Relaxed structures from a DFT study of interstitial N inside the layer in free-standing monolayer WSi2N4

They can include metastable forms and reference structures, such as a clean host or a free molecule. Learned potentials proposed many of the starting structures, and made any amorphous part.

A slab (N145Si72W36, net moment 1 μB), relaxed in r2SCAN+rVV10:
253
Lattice="17.354 0 0 -8.677 15.029 0 0 0 23" pbc="T T F"
N 1.45 0.842 7.945
N 4.359 0.831 7.889
N 7.25 0.832 7.906
N 10.138 0.836 7.923
N 13.028 0.839 7.94
N 0.008 3.34 7.945
N 2.906 3.348 7.898
N 5.801 3.342 7.9
N 8.691 3.341 7.916
N 11.581 3.341 7.933
N 14.471 3.34 7.946
N -1.441 5.842 7.933
N 10.131 5.847 7.923
N 13.022 5.843 7.933
N 1.453 5.864 7.889
N 4.349 5.857 7.9
N 7.241 5.85 7.913
N -2.89 8.349 7.928
N 0.003 8.356 7.92
N 2.9 8.367 7.906
N 5.793 8.361 7.917
N 8.683 8.355 7.924
N 11.572 8.351 7.927
N -4.338 10.857 7.928
N -1.443 10.856 7.922
N 1.452 10.862 7.919
N 4.347 10.867 7.923
N 7.238 10.864 7.933
N 10.125 10.861 7.933
N -5.784 13.365 7.934
N -2.885 13.358 7.92
N 0.01 13.36 7.919
N 2.903 13.365 7.927
N 5.794 13.368 7.94
N 8.681 13.367 7.946
N 15.922 0.843 7.967
Si 2.915 1.673 8.384
Si 5.803 1.67 8.39
Si 8.691 1.67 8.409
Si 11.579 1.672 8.426
Si 14.47 1.673 8.44
Si -1.437 4.175 8.438
Si 1.46 4.193 8.384
Si 4.355 4.184 8.389
Si 7.244 4.179 8.403
Si 10.133 4.177 8.418
Si 13.024 4.175 8.433
Si -2.887 6.679 8.425
Si 0.007 6.685 8.41
Si 2.901 6.695 8.39
Si 5.794 6.689 8.403
Si 8.685 6.684 8.414
Si 11.575 6.681 8.421
Si -4.336 9.186 8.42
Si -1.443 9.187 8.417
Si 1.451 9.193 8.408
Si 4.346 9.196 8.409
Si 7.238 9.192 8.418
Si 10.127 9.189 8.421
Si -5.783 11.694 8.425
Si -2.889 11.69 8.417
Si 0.005 11.692 8.414
Si 2.898 11.695 8.417
Si 5.791 11.697 8.426
Si 8.682 11.696 8.433
Si -7.226 14.202 8.439
Si -4.33 14.197 8.41
Si -1.436 14.194 8.408
Si 1.454 14.196 8.417
Si 4.346 14.198 8.43
Si 7.237 14.2 8.441
Si 0.014 1.678 8.472
N 2.964 1.651 10.109
N 5.819 1.664 10.125
N 8.692 1.668 10.143
N 1.465 4.246 10.109
N 4.37 4.193 10.12
N 7.249 4.18 10.137
N 0.001 6.685 10.146
N 2.904 6.713 10.125
N 5.798 6.692 10.137
N 8.685 6.684 10.147
N 1.447 9.193 10.143
N 4.344 9.198 10.143
N 0.001 11.69 10.148
N -4.334 14.192 10.146
N -1.438 14.19 10.143
N 0.022 1.683 10.213
N 11.575 1.669 10.161
N 14.457 1.665 10.177
N -1.443 4.167 10.175
N 10.133 4.176 10.151
N 13.024 4.172 10.168
N -2.89 6.675 10.159
N 11.574 6.679 10.155
N -4.339 9.184 10.154
N -1.447 9.185 10.15
N 7.237 9.193 10.152
N 10.125 9.189 10.155
N -5.788 11.694 10.159
N -2.892 11.688 10.15
N 2.893 11.693 10.151
N 5.787 11.695 10.161
N 8.679 11.699 10.168
N -7.237 14.201 10.175
N 1.45 14.193 10.151
N 4.337 14.193 10.165
N 7.224 14.193 10.178
W 1.588 2.587 11.327
W 2.907 0.006 11.403
W 4.394 2.512 11.368
W 7.25 2.507 11.387
W 10.127 2.505 11.403
W 13.009 2.501 11.426
W 15.874 2.494 11.435
W -2.885 5.008 11.42
W 0.013 5.02 11.402
W 5.803 5.02 11.383
W 8.685 5.013 11.396
W 11.573 5.01 11.408
W 2.926 5.054 11.368
W -4.337 7.514 11.405
W -1.445 7.517 11.401
W 1.451 7.526 11.39
W 4.349 7.53 11.387
W 7.238 7.52 11.396
W 10.127 7.517 11.403
W -5.784 10.021 11.405
W -2.892 10.019 11.402
W 0 10.021 11.398
W 2.893 10.023 11.398
W 5.787 10.022 11.403
W 8.679 10.023 11.408
W -7.229 12.531 11.421
W -4.336 12.524 11.401
W -1.445 12.523 11.398
W 1.445 12.523 11.402
W 4.334 12.522 11.411
W 7.224 12.521 11.426
W -2.88 15.027 11.39
W 0.004 15.027 11.398
W 2.888 15.026 11.41
W 5.771 15.021 11.43
W 8.651 15.006 11.436
N 3.002 1.688 12.615
N 5.808 1.672 12.633
N 8.679 1.669 12.648
N 4.358 4.186 12.624
N 7.237 4.177 12.64
N 1.516 4.26 12.615
N 0.003 6.687 12.647
N 2.906 6.699 12.634
N 5.79 6.684 12.64
N 8.679 6.681 12.649
N 1.446 9.186 12.647
N 4.339 9.186 12.648
N -4.331 14.193 12.647
N -1.445 14.192 12.647
N 11.558 1.667 12.662
N 14.425 1.658 12.7
N -1.433 4.164 12.684
N 10.123 4.176 12.653
N 13.014 4.177 12.666
N -2.892 6.683 12.657
N 11.569 6.68 12.656
N -4.339 9.184 12.654
N -1.446 9.185 12.652
N 7.231 9.184 12.653
N 10.124 9.184 12.656
N -5.782 11.688 12.657
N -2.892 11.689 12.651
N -0.002 11.688 12.651
N 2.886 11.686 12.655
N 5.776 11.68 12.662
N 8.678 11.687 12.667
N -7.233 14.211 12.684
N 1.44 14.191 12.655
N 4.324 14.186 12.67
N 7.202 14.169 12.7
N -0.403 1.439 12.901
N 0.76 2.107 13.005
Si 2.849 1.652 14.371
Si 5.768 1.664 14.37
Si 8.661 1.666 14.383
Si 11.549 1.663 14.397
Si 1.409 4.146 14.371
Si -1.472 4.175 14.435
Si 4.319 4.164 14.36
Si 7.217 4.17 14.374
Si 10.11 4.171 14.387
Si 13 4.17 14.401
Si -2.903 6.682 14.391
Si -0.008 6.675 14.384
Si 2.879 6.668 14.37
Si 5.773 6.67 14.375
Si 8.668 6.674 14.384
Si 11.562 6.677 14.39
Si -4.344 9.181 14.388
Si -1.452 9.181 14.386
Si 1.438 9.177 14.382
Si 4.327 9.173 14.383
Si 7.221 9.175 14.388
Si 10.117 9.179 14.39
Si -5.788 11.679 14.391
Si -2.898 11.686 14.386
Si -0.009 11.684 14.386
Si 2.879 11.679 14.39
Si 5.768 11.674 14.397
Si 8.665 11.678 14.401
Si -7.244 14.172 14.435
Si -4.347 14.189 14.384
Si -1.456 14.191 14.382
Si 1.431 14.188 14.39
Si 4.315 14.181 14.407
Si 14.442 1.648 14.461
Si 7.201 14.188 14.461
Si -0.039 1.648 14.637
N 4.319 0.831 14.859
N 7.214 0.832 14.871
N 10.102 0.829 14.882
N 12.978 0.819 14.905
N 2.867 3.326 14.853
N 5.768 3.334 14.859
N 8.662 3.336 14.874
N 11.552 3.335 14.886
N 14.435 3.334 14.91
N 1.433 5.83 14.859
N 4.325 5.833 14.859
N 7.22 5.838 14.87
N 10.114 5.841 14.88
N 13.006 5.843 14.885
N -1.46 5.855 14.885
N -0.007 8.345 14.876
N 2.881 8.336 14.871
N 5.774 8.338 14.874
N 8.669 8.343 14.88
N 11.564 8.346 14.882
N -2.899 8.35 14.881
N -4.341 10.848 14.881
N 1.434 10.845 14.879
N 4.322 10.839 14.883
N 7.218 10.841 14.887
N 10.118 10.847 14.885
N -1.453 10.85 14.879
N -5.782 13.341 14.884
N 2.869 13.346 14.889
N 5.752 13.334 14.905
N 8.658 13.339 14.91
N -2.9 13.355 14.876
N -0.014 13.353 14.879
N 1.445 0.772 15.014
N -0.055 3.371 15.014
N 15.828 0.789 15.111

A slab (N145Si72W36, net moment 1 μB), relaxed in r2SCAN+rVV10:
253
Lattice="17.354 0 0 -8.677 15.029 0 0 0 23" pbc="T T F"
N 1.57 0.907 7.905
N 15.785 0.907 7.905
N 8.678 13.217 7.905
N 4.38 0.835 8.132
N 7.241 0.834 8.142
N 10.113 0.834 8.142
N 12.974 0.835 8.132
N 0 3.331 8.127
N 5.793 3.344 8.146
N 8.677 3.341 8.147
N 11.562 3.344 8.146
N 2.913 3.376 8.132
N 14.441 3.376 8.132
N -1.446 5.849 8.137
N 1.446 5.85 8.137
N 7.232 5.844 8.147
N 10.123 5.844 8.147
N 4.343 5.854 8.142
N 13.011 5.854 8.142
N 5.779 8.341 8.142
N 8.677 8.341 8.146
N 11.575 8.341 8.142
N -2.89 8.351 8.138
N 0 8.352 8.138
N 2.89 8.351 8.139
N 7.21 10.819 8.132
N 10.144 10.818 8.132
N -4.334 10.852 8.136
N -1.444 10.853 8.138
N 1.444 10.853 8.138
N 4.334 10.853 8.136
N -5.792 13.364 8.127
N -2.888 13.356 8.136
N 0 13.357 8.138
N 2.889 13.356 8.136
N 5.792 13.364 8.128
Si 2.912 1.681 8.544
Si 14.443 1.681 8.544
Si 8.677 11.668 8.544
Si 0 1.558 8.583
Si 5.797 1.669 8.628
Si 8.677 1.669 8.633
Si 11.558 1.669 8.628
Si -1.435 4.161 8.605
Si 1.435 4.161 8.605
Si 4.344 4.185 8.628
Si 7.233 4.176 8.635
Si 10.122 4.176 8.635
Si 13.01 4.185 8.628
Si -2.889 6.679 8.624
Si 0 6.678 8.621
Si 2.889 6.679 8.624
Si 5.784 6.68 8.633
Si 8.677 6.678 8.635
Si 11.57 6.68 8.633
Si -4.337 9.187 8.624
Si -1.446 9.185 8.625
Si 1.446 9.185 8.625
Si 4.338 9.188 8.624
Si 7.224 9.175 8.628
Si 10.13 9.175 8.628
Si -5.791 11.706 8.605
Si -2.894 11.69 8.621
Si 0 11.689 8.625
Si 2.894 11.69 8.621
Si 5.791 11.706 8.604
Si -4.356 14.191 8.605
Si -1.448 14.192 8.624
Si 1.448 14.192 8.624
Si 4.356 14.192 8.605
Si -7.328 14.251 8.582
Si 7.329 14.251 8.582
N 0.001 0 9.364
N 2.896 1.672 10.328
N 14.458 1.672 10.327
N 8.677 11.685 10.327
N 5.798 1.674 10.367
N 8.677 1.672 10.372
N 11.556 1.674 10.367
N -0.001 1.916 10.379
N -1.459 4.205 10.357
N 1.458 4.205 10.357
N 4.349 4.184 10.367
N 7.235 4.177 10.373
N 10.12 4.177 10.373
N 13.005 4.184 10.367
N -2.895 6.686 10.365
N 0 6.69 10.363
N 2.895 6.686 10.365
N 5.787 6.678 10.372
N 8.677 6.675 10.373
N 11.567 6.678 10.371
N -4.334 9.179 10.365
N -1.445 9.185 10.365
N 1.445 9.185 10.365
N 4.334 9.179 10.365
N 7.228 9.171 10.367
N 10.126 9.171 10.367
N -5.764 11.663 10.357
N -2.884 11.684 10.363
N 0 11.688 10.365
N 2.884 11.684 10.363
N 5.764 11.663 10.357
N -7.018 14.071 10.379
N 7.018 14.072 10.378
N -4.306 14.189 10.357
N -1.439 14.193 10.365
N 1.439 14.193 10.365
N 4.306 14.19 10.357
W 0 0 11.437
W 5.798 0.001 11.61
W 8.677 0 11.615
W 11.556 0.001 11.61
W -1.455 2.547 11.596
W 1.455 2.547 11.595
W 4.342 2.507 11.599
W 7.233 2.507 11.618
W 10.121 2.507 11.618
W 13.012 2.507 11.599
W -2.9 5.021 11.61
W 0 5.027 11.61
W 2.9 5.021 11.61
W 5.788 5.011 11.618
W 8.677 5.01 11.621
W 11.566 5.01 11.618
W -4.339 7.514 11.615
W -1.446 7.518 11.613
W 1.446 7.519 11.613
W 4.339 7.515 11.615
W 7.232 7.512 11.618
W 10.123 7.512 11.618
W -5.779 10.007 11.61
W -2.889 10.017 11.613
W 0 10.019 11.614
W 2.889 10.017 11.613
W 5.779 10.008 11.61
W 8.677 10.016 11.599
W -7.198 12.495 11.595
W -4.323 12.515 11.61
W -1.443 12.522 11.613
W 1.443 12.522 11.613
W 4.323 12.516 11.61
W 7.198 12.495 11.595
W -5.743 15.015 11.595
W 5.743 15.015 11.595
N 0 1.667 12.793
N 2.892 1.67 12.834
N 14.461 1.67 12.835
N 8.677 11.689 12.835
N -7.233 14.195 12.794
N 7.233 14.195 12.794
N 5.785 1.672 12.859
N 8.677 1.67 12.866
N 11.569 1.672 12.859
N -1.456 4.19 12.857
N 1.455 4.189 12.857
N 4.341 4.174 12.859
N 7.231 4.175 12.868
N 10.122 4.175 12.868
N 13.013 4.173 12.859
N -2.893 6.684 12.864
N 0 6.687 12.863
N 2.893 6.684 12.863
N 5.784 6.68 12.866
N 8.677 6.679 12.868
N 11.57 6.68 12.866
N -4.335 9.182 12.864
N -1.445 9.185 12.864
N 1.445 9.185 12.864
N 4.335 9.182 12.864
N 7.233 9.183 12.859
N 10.121 9.183 12.859
N -5.776 11.674 12.857
N -2.886 11.686 12.864
N 0 11.688 12.864
N 2.886 11.686 12.864
N 5.776 11.674 12.858
N -4.321 14.194 12.857
N -1.442 14.192 12.864
N 1.442 14.192 12.864
N 4.321 14.194 12.858
Si 0 1.665 14.538
Si -7.235 14.196 14.538
Si 7.235 14.196 14.538
Si 2.892 1.669 14.567
Si 5.783 1.67 14.592
Si 8.677 1.669 14.6
Si 11.57 1.67 14.593
Si 14.462 1.669 14.568
Si -1.449 4.175 14.588
Si 1.449 4.175 14.588
Si 4.339 4.173 14.592
Si 7.231 4.174 14.602
Si 10.123 4.174 14.602
Si 13.015 4.173 14.592
Si -2.892 6.679 14.598
Si 0 6.68 14.597
Si 2.892 6.679 14.597
Si 5.784 6.68 14.6
Si 8.677 6.68 14.602
Si 11.569 6.68 14.6
Si -4.338 9.185 14.598
Si -1.446 9.184 14.599
Si 1.446 9.184 14.599
Si 4.338 9.185 14.598
Si 7.232 9.185 14.592
Si 10.122 9.185 14.592
Si -5.786 11.687 14.588
Si -2.892 11.689 14.598
Si 0 11.689 14.599
Si 2.892 11.689 14.598
Si 5.786 11.687 14.588
Si 8.677 11.69 14.568
Si -4.337 14.196 14.588
Si -1.446 14.194 14.598
Si 1.446 14.194 14.598
Si 4.337 14.196 14.588
N 1.441 0.832 15.04
N 15.913 0.832 15.04
N 8.677 13.365 15.041
N 4.334 0.836 15.078
N 7.229 0.835 15.09
N 10.125 0.835 15.09
N 13.02 0.836 15.079
N 0 3.329 15.053
N 2.891 3.335 15.078
N 5.784 3.339 15.09
N 8.677 3.339 15.095
N 11.57 3.339 15.091
N 14.462 3.335 15.079
N -1.445 5.843 15.09
N 1.445 5.842 15.09
N 4.337 5.843 15.09
N 7.23 5.845 15.095
N 10.124 5.845 15.095
N 13.016 5.843 15.09
N -2.892 8.35 15.092
N 0 8.349 15.092
N 2.892 8.349 15.092
N 5.785 8.351 15.09
N 8.677 8.351 15.091
N 11.568 8.351 15.09
N -4.34 10.856 15.09
N -1.446 10.854 15.092
N 1.446 10.854 15.092
N 4.34 10.856 15.09
N 7.234 10.857 15.079
N 10.12 10.857 15.079
N -5.794 13.364 15.053
N -2.894 13.359 15.09
N 0 13.359 15.092
N 2.894 13.359 15.091
N 5.794 13.365 15.053

A slab (N145Si72W36, charge +1), relaxed in r2SCAN+rVV10:
253
Lattice="17.354 0 0 -8.677 15.029 0 0 0 23" pbc="T T F"
N 15.943 0.896 7.927
N 8.747 13.36 7.925
N 4.355 0.84 8.087
N 7.243 0.839 8.099
N 10.134 0.839 8.109
N 13.031 0.841 8.112
N 1.471 0.85 8.053
N 5.793 3.346 8.096
N 8.684 3.344 8.104
N 11.576 3.344 8.108
N 0.014 3.376 8.072
N 2.903 3.353 8.087
N 14.468 3.36 8.093
N 10.128 5.848 8.105
N -1.44 5.862 8.093
N 1.456 5.862 8.094
N 4.346 5.855 8.099
N 7.236 5.85 8.103
N 13.02 5.852 8.1
N -2.884 8.356 8.097
N 0.009 8.36 8.099
N 2.901 8.361 8.103
N 5.792 8.359 8.109
N 8.683 8.355 8.107
N 11.577 8.351 8.1
N -4.321 10.853 8.093
N -1.433 10.859 8.099
N 1.458 10.862 8.107
N 4.35 10.865 8.118
N 7.243 10.866 8.111
N 10.143 10.852 8.092
N -5.748 13.355 8.072
N -2.873 13.361 8.094
N 0.013 13.363 8.103
N 2.906 13.366 8.119
N 5.8 13.369 8.102
Si 7.285 14.226 8.392
Si 0.021 1.699 8.504
Si -7.197 14.199 8.504
Si 2.911 1.682 8.561
Si 5.797 1.676 8.581
Si 8.685 1.675 8.592
Si 11.577 1.677 8.599
Si 14.484 1.688 8.56
Si -1.438 4.195 8.57
Si 1.46 4.195 8.572
Si 4.349 4.184 8.581
Si 7.238 4.18 8.589
Si 10.127 4.179 8.593
Si 13.018 4.186 8.589
Si -2.888 6.689 8.585
Si 0.008 6.693 8.582
Si 2.902 6.691 8.586
Si 5.792 6.686 8.591
Si 8.682 6.683 8.593
Si 11.574 6.683 8.59
Si -4.329 9.185 8.584
Si -1.438 9.19 8.586
Si 1.454 9.192 8.591
Si 4.346 9.19 8.596
Si 7.239 9.189 8.598
Si 10.133 9.183 8.588
Si -5.764 11.688 8.57
Si -2.878 11.691 8.582
Si 0.01 11.694 8.591
Si 2.9 11.695 8.601
Si 5.798 11.693 8.602
Si 8.703 11.701 8.558
Si -4.315 14.198 8.572
Si -1.433 14.198 8.587
Si 1.454 14.199 8.597
Si 4.347 14.206 8.603
N 7.558 13.632 10.162
N 6.901 14.763 10.165
N 0.007 1.692 10.265
N 2.896 1.673 10.3
N 5.785 1.672 10.318
N 8.673 1.672 10.329
N 11.555 1.677 10.337
N 14.412 1.744 10.325
N -1.448 4.191 10.311
N 1.449 4.182 10.31
N 4.339 4.177 10.318
N 7.23 4.176 10.326
N 10.119 4.178 10.33
N 13.004 4.193 10.327
N -2.892 6.686 10.322
N 0.001 6.686 10.319
N 2.893 6.681 10.323
N 5.784 6.677 10.328
N 8.677 6.676 10.33
N 11.57 6.681 10.327
N -4.334 9.183 10.322
N -1.444 9.187 10.323
N 1.447 9.187 10.328
N 4.333 9.176 10.334
N 7.229 9.171 10.336
N 10.132 9.168 10.327
N 8.715 11.613 10.324
N -5.773 11.682 10.311
N -2.887 11.689 10.319
N 0.001 11.691 10.328
N 2.89 11.689 10.338
N 5.773 11.656 10.349
N -7.209 14.192 10.265
N -4.332 14.195 10.31
N -1.446 14.196 10.324
N 1.435 14.195 10.334
N 4.301 14.203 10.35
W 0.002 0.003 11.497
W 1.442 2.506 11.541
W -5.787 15.027 11.541
W 5.782 0.002 11.568
W 8.666 0.002 11.581
W 11.534 0.004 11.592
W 14.352 0.06 11.635
W -1.454 2.534 11.554
W 4.335 2.504 11.563
W 7.225 2.506 11.575
W 10.111 2.511 11.583
W 12.991 2.539 11.582
W -2.897 5.022 11.572
W 0.001 5.016 11.564
W 2.891 5.008 11.568
W 5.782 5.006 11.575
W 8.673 5.009 11.58
W 11.562 5.019 11.581
W -4.337 7.517 11.576
W -1.446 7.518 11.573
W 1.445 7.514 11.575
W 4.334 7.506 11.581
W 7.229 7.503 11.582
W 10.126 7.506 11.581
W -5.777 10.012 11.572
W -2.89 10.02 11.573
W -0.001 10.02 11.578
W 2.887 10.015 11.585
W 5.77 9.99 11.591
W 8.693 9.984 11.581
W 7.228 12.403 11.632
W -7.211 12.505 11.553
W -4.334 12.524 11.564
W -1.448 12.525 11.575
W 1.438 12.524 11.586
W 4.327 12.519 11.589
N -0.019 1.657 12.779
N 2.878 1.663 12.799
N 5.775 1.669 12.82
N 8.666 1.672 12.831
N 11.552 1.681 12.838
N 14.454 1.728 12.838
N -1.446 4.18 12.813
N 1.442 4.165 12.808
N 4.332 4.169 12.82
N 7.225 4.173 12.828
N 10.116 4.179 12.833
N 13.009 4.194 12.834
N -2.891 6.684 12.826
N -0.001 6.678 12.821
N 2.887 6.672 12.826
N 5.78 6.671 12.831
N 8.676 6.674 12.832
N 11.571 6.682 12.833
N -4.336 9.185 12.826
N -1.448 9.185 12.826
N 1.441 9.181 12.83
N 4.326 9.17 12.839
N 7.231 9.166 12.837
N 10.135 9.172 12.833
N -5.781 11.689 12.813
N -2.896 11.691 12.821
N -0.007 11.689 12.83
N 2.885 11.686 12.839
N 8.722 11.656 12.837
N -7.254 14.187 12.779
N -4.35 14.198 12.808
N -1.457 14.195 12.826
N 1.425 14.193 12.84
N 7.216 14.187 12.774
N 5.753 11.654 12.854
N 4.29 14.185 12.855
Si -0.011 1.663 14.528
Si 2.884 1.667 14.537
Si 1.441 4.168 14.545
Si -7.244 14.19 14.528
Si -4.348 14.195 14.545
Si 7.221 14.19 14.525
Si 5.776 1.669 14.557
Si 8.667 1.671 14.568
Si 11.557 1.675 14.574
Si 14.451 1.681 14.579
Si -1.452 4.176 14.555
Si 4.332 4.17 14.557
Si 7.225 4.173 14.565
Si 10.117 4.176 14.57
Si 13.009 4.182 14.572
Si -2.896 6.681 14.564
Si -0.004 6.676 14.558
Si 2.886 6.672 14.563
Si 5.779 6.673 14.567
Si 8.674 6.676 14.569
Si 11.567 6.68 14.57
Si -4.34 9.183 14.564
Si -1.451 9.183 14.563
Si 1.439 9.179 14.567
Si 4.329 9.176 14.577
Si 7.227 9.174 14.573
Si 10.125 9.177 14.572
Si -5.788 11.686 14.555
Si -2.898 11.69 14.558
Si -0.01 11.687 14.567
Si 2.881 11.684 14.578
Si 5.772 11.677 14.589
Si 8.68 11.677 14.577
Si -1.457 14.194 14.563
Si 1.432 14.192 14.578
Si 4.32 14.192 14.591
N 1.432 0.828 15.008
N 4.325 0.834 15.033
N 7.219 0.834 15.05
N 15.9 0.828 15.018
N -0.008 3.326 15.019
N 2.883 3.331 15.033
N 5.777 3.337 15.047
N -1.449 5.841 15.044
N 1.438 5.833 15.041
N 4.331 5.837 15.05
N -4.345 10.856 15.044
N -5.801 13.362 15.019
N -2.908 13.36 15.042
N 5.781 13.359 15.039
N 8.666 13.358 15.018
N 10.114 0.835 15.06
N 13.008 0.839 15.058
N 8.671 3.34 15.055
N 11.565 3.344 15.059
N 14.458 3.348 15.059
N 7.226 5.842 15.055
N 10.121 5.845 15.057
N 13.014 5.849 15.058
N -2.895 8.349 15.051
N -0.007 8.344 15.05
N 2.882 8.34 15.057
N 5.779 8.343 15.059
N 8.677 8.346 15.058
N 11.571 8.349 15.058
N 1.435 10.849 15.056
N 4.326 10.846 15.074
N 7.23 10.849 15.057
N 10.127 10.849 15.058
N -1.456 10.853 15.05
N -0.015 13.357 15.057
N 2.877 13.354 15.075

A slab (N145Si72W36, charge +1), relaxed in r2SCAN+rVV10:
253
Lattice="17.354 0 0 -8.677 15.029 0 0 0 23" pbc="T T F"
N 5.67 13.299 7.832
N 8.792 13.297 7.83
Si 7.231 14.047 8.142
N 1.444 0.826 8.172
N 4.337 0.831 8.175
N 7.231 0.833 8.173
N 10.124 0.832 8.175
N 13.017 0.827 8.172
N 15.908 0.756 8.174
N -0.008 3.302 8.204
N 2.888 3.332 8.179
N 5.783 3.338 8.172
N 8.678 3.338 8.172
N 11.573 3.332 8.179
N 14.47 3.302 8.204
N -1.446 5.82 8.186
N 1.439 5.825 8.178
N 4.336 5.839 8.171
N 7.231 5.842 8.166
N 10.126 5.839 8.172
N 13.023 5.825 8.178
N -2.887 8.332 8.174
N -0.004 8.332 8.174
N 2.883 8.333 8.169
N 5.783 8.349 8.166
N 8.679 8.349 8.166
N 11.58 8.332 8.17
N -4.325 10.84 8.168
N -1.446 10.843 8.17
N 1.434 10.841 8.168
N 4.312 10.829 8.159
N 10.151 10.828 8.158
N 7.231 10.868 8.159
N -5.765 13.347 8.173
N 2.872 13.348 8.173
N -2.888 13.354 8.172
N -0.004 13.354 8.172
Si 7.231 9.187 8.644
Si -5.765 11.677 8.649
Si 2.873 11.677 8.649
Si 5.753 11.692 8.585
Si 8.71 11.691 8.584
Si -7.234 14.171 8.597
Si 4.341 14.172 8.597
Si 0 1.629 8.693
Si 14.462 1.629 8.693
Si 2.892 1.663 8.665
Si 5.785 1.669 8.659
Si 8.677 1.669 8.659
Si 11.569 1.664 8.665
Si -1.446 4.153 8.685
Si 1.44 4.157 8.672
Si 4.337 4.169 8.661
Si 7.231 4.172 8.657
Si 10.125 4.17 8.661
Si 13.022 4.157 8.672
Si -2.889 6.664 8.667
Si -0.003 6.664 8.667
Si 2.885 6.664 8.66
Si 5.784 6.675 8.652
Si 8.678 6.675 8.653
Si 11.577 6.664 8.66
Si -4.33 9.171 8.657
Si -1.446 9.173 8.66
Si 1.438 9.171 8.657
Si 4.327 9.167 8.651
Si 10.136 9.166 8.651
Si -2.886 11.683 8.657
Si -0.006 11.683 8.657
Si -4.331 14.191 8.661
Si -1.446 14.193 8.66
Si 1.438 14.191 8.661
N 7.24 13.5 9.754
N -0.003 1.677 10.436
N 2.886 1.673 10.402
N 5.784 1.672 10.396
N 8.678 1.672 10.396
N 11.575 1.674 10.402
N 14.463 1.679 10.436
N -1.446 4.176 10.422
N 1.444 4.179 10.409
N 4.337 4.175 10.398
N 7.231 4.176 10.394
N 10.125 4.175 10.398
N 13.018 4.179 10.409
N -2.89 6.677 10.404
N -0.002 6.677 10.404
N 2.888 6.676 10.397
N 5.785 6.68 10.39
N 8.677 6.68 10.39
N 11.574 6.676 10.397
N -4.332 9.18 10.394
N -1.446 9.182 10.398
N 1.44 9.181 10.394
N 4.325 9.173 10.39
N 7.231 9.195 10.381
N 10.138 9.172 10.39
N 8.756 11.65 10.364
N -5.768 11.687 10.389
N -2.888 11.689 10.394
N -0.004 11.689 10.394
N 2.877 11.687 10.389
N 5.708 11.653 10.365
N -7.282 14.185 10.369
N -4.335 14.197 10.396
N -1.446 14.197 10.397
N 1.443 14.197 10.396
N 4.388 14.186 10.369
N 7.229 14.423 10.657
W 5.785 0.003 11.646
W 8.676 0.003 11.646
W 4.339 2.506 11.649
W 7.231 2.507 11.646
W 10.122 2.506 11.649
W 5.786 5.011 11.644
W 8.676 5.011 11.644
W -4.336 7.516 11.65
W 1.444 7.516 11.65
W 4.337 7.51 11.641
W 7.231 7.521 11.635
W 10.126 7.51 11.641
W -5.773 10.017 11.641
W -2.889 10.02 11.647
W -0.002 10.02 11.646
W 2.882 10.017 11.641
W 5.763 10.017 11.621
W 8.7 10.016 11.621
W -7.211 12.52 11.626
W -4.33 12.527 11.642
W -1.446 12.526 11.646
W 1.438 12.528 11.642
W 4.32 12.521 11.626
W 7.233 12.562 11.585
W -5.787 15.025 11.638
W 2.895 15.026 11.638
W 14.422 0.061 11.748
W -1.446 2.529 11.687
W 1.454 2.525 11.666
W 13.007 2.526 11.666
W -2.893 5.019 11.664
W 0.001 5.018 11.664
W 2.894 5.014 11.653
W 11.568 5.014 11.653
W -1.446 7.517 11.654
W 0.038 0.059 11.75
N 5.785 11.698 12.85
N 8.677 11.697 12.85
N 2.898 1.668 12.901
N 5.785 1.672 12.897
N 8.676 1.672 12.897
N 11.563 1.668 12.901
N -1.446 4.195 12.927
N 1.452 4.188 12.914
N 4.342 4.177 12.898
N 7.231 4.178 12.895
N 10.119 4.177 12.898
N 13.009 4.189 12.914
N -2.893 6.688 12.908
N 0.002 6.688 12.908
N 2.895 6.684 12.898
N 5.788 6.685 12.89
N 8.674 6.685 12.89
N 11.567 6.684 12.899
N -4.336 9.187 12.897
N -1.446 9.189 12.901
N 1.444 9.187 12.897
N 4.338 9.186 12.881
N 7.231 9.205 12.869
N 10.124 9.186 12.881
N -5.778 11.692 12.887
N -2.89 11.692 12.896
N -0.001 11.692 12.896
N 2.886 11.692 12.886
N -7.206 14.178 12.914
N -4.339 14.196 12.893
N -1.446 14.197 12.896
N 1.447 14.196 12.893
N 4.314 14.178 12.913
N 0.013 1.722 12.951
N 14.448 1.723 12.951
N 7.23 14.211 12.974
Si 2.898 1.674 14.64
Si 5.786 1.674 14.634
Si 8.675 1.674 14.634
Si 11.564 1.675 14.64
Si 4.342 4.18 14.635
Si 7.231 4.179 14.633
Si 10.12 4.18 14.635
Si -2.893 6.691 14.645
Si 0.002 6.691 14.645
Si 2.896 6.687 14.635
Si 5.787 6.684 14.627
Si 8.675 6.684 14.627
Si 11.566 6.687 14.635
Si -4.339 9.191 14.634
Si -1.446 9.192 14.638
Si 1.447 9.191 14.633
Si 4.341 9.189 14.62
Si 7.231 9.193 14.61
Si 10.121 9.189 14.62
Si -5.779 11.695 14.625
Si -2.891 11.694 14.633
Si -0.001 11.695 14.633
Si 2.887 11.696 14.625
Si 5.785 11.701 14.61
Si 8.677 11.701 14.61
Si -4.334 14.198 14.632
Si -1.446 14.199 14.632
Si 1.442 14.198 14.632
Si 0.004 1.689 14.688
Si 14.457 1.689 14.688
Si -1.446 4.192 14.665
Si 1.45 4.187 14.652
Si 13.012 4.187 14.652
Si -7.221 14.195 14.655
Si 4.329 14.196 14.655
Si 7.231 14.203 14.698
N 1.452 0.837 15.14
N 4.342 0.837 15.123
N 7.231 0.839 15.121
N 10.12 0.837 15.123
N 13.01 0.837 15.139
N 2.896 3.344 15.126
N 5.786 3.344 15.122
N 8.676 3.344 15.122
N 11.566 3.344 15.126
N -1.446 5.863 15.14
N 1.451 5.858 15.131
N 4.342 5.852 15.119
N 7.231 5.85 15.117
N 10.12 5.852 15.119
N 13.012 5.858 15.131
N -2.894 8.361 15.127
N 0.002 8.361 15.127
N 2.898 8.36 15.115
N 5.789 8.359 15.103
N 8.673 8.359 15.103
N 11.564 8.36 15.115
N -4.34 10.86 15.118
N -1.446 10.861 15.122
N 1.448 10.86 15.117
N 4.345 10.863 15.088
N 7.231 10.867 15.085
N 10.117 10.863 15.089
N -5.776 13.359 15.128
N -2.891 13.363 15.119
N -0.001 13.364 15.118
N 2.884 13.359 15.128
N 5.776 13.356 15.14
N 8.686 13.356 15.139
N 15.908 0.851 15.17
N 0.003 3.361 15.16
N 14.459 3.361 15.16
